Relaxed crystal structures

CH2O2 (Pna21), relaxed in r2SCAN+rVV10:
{"group": "Pna2_1", "cell": {"a": 10.074, "b": 3.39, "c": 5.298}, "sites": [["C", "4a", 0.1583, 0.2028, 0], ["H", "4a", 0.1046, 0.0888, 0.1639], ["H", "4a", 0.1401, 0.4792, 0.6883], ["O", "4a", 0.0829, 0.377, 0.8346], ["O", "4a", 0.221, 0.6668, 0.4745]]}

CoO(OH) (R3m), relaxed in r2SCAN+rVV10:
{"group": "R3m", "cell": {"a": 2.839, "c": 13.065}, "sites": [["Co", "3a", 0, 0, 0.5], ["O", "3a", 0, 0, 0.0925], ["O", "3a", 0, 0, 0.9054], ["H", "3a", 0, 0, 0.0103]]}

CoO(OH) (Pmn21), relaxed in r2SCAN+rVV10:
{"group": "Pmn2_1", "cell": {"a": 2.832, "b": 4.124, "c": 4.626}, "sites": [["Co", "2a", 0, 0.244, 0], ["O", "2a", 0, 0.4921, 0.3522], ["O", "2a", 0, 0.0097, 0.6462], ["H", "2a", 0, 0.2768, 0.4885]]}

AlO(OH) (Pmn21), relaxed in r2SCAN+rVV10:
{"group": "Pmn2_1", "cell": {"a": 2.828, "b": 4.212, "c": 4.701}, "sites": [["Al", "2a", 0, 0.225, 0], ["O", "2a", 0, 0.4997, 0.3539], ["O", "2a", 0, 0.0015, 0.6581], ["H", "2a", 0, 0.3039, 0.4827]]}

CoO(OH) (P21/c), relaxed in r2SCAN+rVV10:
{"group": "P2_1/c", "cell": {"a": 5.003, "b": 4.625, "c": 5.005, "beta": 110.99}, "sites": [["Co", "4e", 0.7545, 0.0034, 0.7509], ["O", "4e", 0.3703, 0.1487, 0.6297], ["O", "4e", 0.8709, 0.1454, 0.1286], ["H", "4e", 0.2635, 0.0138, 0.7386]]}

H3PO2 (Cmc21), relaxed in r2SCAN+rVV10:
{"group": "Cmc2_1", "cell": {"a": 4.414, "b": 7.605, "c": 9.555}, "sites": [["P", "4a", 0, 0.0494, 0], ["O", "4a", 0, 0.9297, 0.1313], ["O", "4a", 0, 0.9409, 0.8692], ["H", "4a", 0, 0.9864, 0.2308], ["H", "8b", 0.2514, 0.1624, 0.0082]]}

NiO(OH) (Pmn21), relaxed in r2SCAN+rVV10:
{"group": "Pmn2_1", "cell": {"a": 2.871, "b": 4.203, "c": 4.758}, "sites": [["Ni", "2a", 0, 0.239, 0], ["O", "2a", 0, 0.4958, 0.3525], ["O", "2a", 0, 0.0065, 0.6471], ["H", "2a", 0, 0.2951, 0.4819]]}

CoO(OH) (P212121), relaxed in r2SCAN+rVV10:
{"group": "P2_12_12_1", "cell": {"a": 4.624, "b": 4.111, "c": 5.666}, "sites": [["Co", "4a", 0.2485, 0.9985, 0.875], ["O", "4a", 0.6041, 0.2392, 0.8749], ["O", "4a", 0.8958, 0.7596, 0.8751], ["H", "4a", 0.7439, 0.0121, 0.8751]]}

CoO(OH) (Fdd2), relaxed in r2SCAN+rVV10:
{"group": "Fdd2", "cell": {"a": 9.248, "b": 8.231, "c": 5.668}, "sites": [["Co", "8a", 0, 0, 0.002], ["Co", "8a", 0, 0, 0.4974], ["O", "16b", 0.1767, 0.1199, 0], ["O", "16b", 0.3231, 0.8794, -0.0005], ["H", "16b", 0.2455, 0.0093, -0.0002]]}

CoO(OH) (Fdd2), relaxed in r2SCAN:
{"group": "Fdd2", "cell": {"a": 9.271, "b": 8.256, "c": 5.684}, "sites": [["Co", "8a", 0, 0, 0.002], ["Co", "8a", 0, 0, 0.4965], ["O", "16b", 0.1768, 0.1199, -0.0004], ["O", "16b", 0.323, 0.8792, 0.9989], ["H", "16b", 0.2447, 0.011, 0.9993]]}

CoO(OH) (Pnnm), no spin, relaxed in r2SCAN+rVV10:
{"group": "Pnnm", "cell": {"a": 4.623, "b": 4.107, "c": 2.833}, "sites": [["Co", "2a", 0, 0, 0], ["O", "4g", 0.3546, 0.2393, 0], ["H", "2d", 0.5, 0, 0]]}
